Computed properties of La7YGe3Se5 (R3m)

This crystal was built from La8Ge3Se5 (R-3m; itself a constructed crystal) by replacing 12.5% of the La by Y in an ordered pattern.

The geometry is from PBEsol (VASP, 500 eV cutoff) under symmetry constraints. Values from the machine-learned potential PET-OMat-S follow a separate relaxation.

Computing times, on virtual CPUs of a shared Intel Xeon server
Method | k-points | One run
PBEsol (VASP) | 5×5×5 | 8.2 min on 16 CPUs
PET-OMat-S | n/a | under 1 s on 1 CPU
One run is the wall time to compute the 16-atom cell from scratch, at fixed geometry with those k-points, plus any analysis of its bands, orbitals and charges, which differs between methods.

The density of states is a broadened average over interpolated bands, and can be 20% or more from the value at the Fermi level itself.

Property | PBEsol | PET-OMat-S
Formation energy (eV/atom) | −1.616 | −1.611
Volume per atom (Å³) | 27.75 | 29.02
Bulk modulus (GPa) | n/a | 61
Density of states within 0.4 eV of E_F (states/eV per atom) | 0.34 | n/a

It has no band gap in PBEsol. PBEsol in the program GPAW has no result, as it didn't converge within the allowed steps.

At 0 K, PET-OMat-S finds no imaginary vibration at the zone centre.

The crystal is trigonal (R3m). Its primitive cell in POSCAR format:
La7YGe3Se5
1.0
4.2861 2.4746 6.9774
-4.2861 2.4746 6.9774
0 -4.9492 6.9774
Ge Se Y La
3 5 1 7
Direct
0.0032 0.0032 0.4974
0.4974 0.0032 0.0032
0.0032 0.4974 0.0032
0.0005 0.0005 0.0005
0.5006 0.5006 0.5006
0.4935 0.4935 0.0074
0.0074 0.4935 0.4935
0.4935 0.0074 0.4935
0.2455 0.2455 0.2455
0.7529 0.7529 0.7529
0.2505 0.7554 0.2505
0.7505 0.2449 0.7505
0.2505 0.2505 0.7554
0.7505 0.7505 0.2449
0.7554 0.2505 0.2505
0.2449 0.7505 0.7505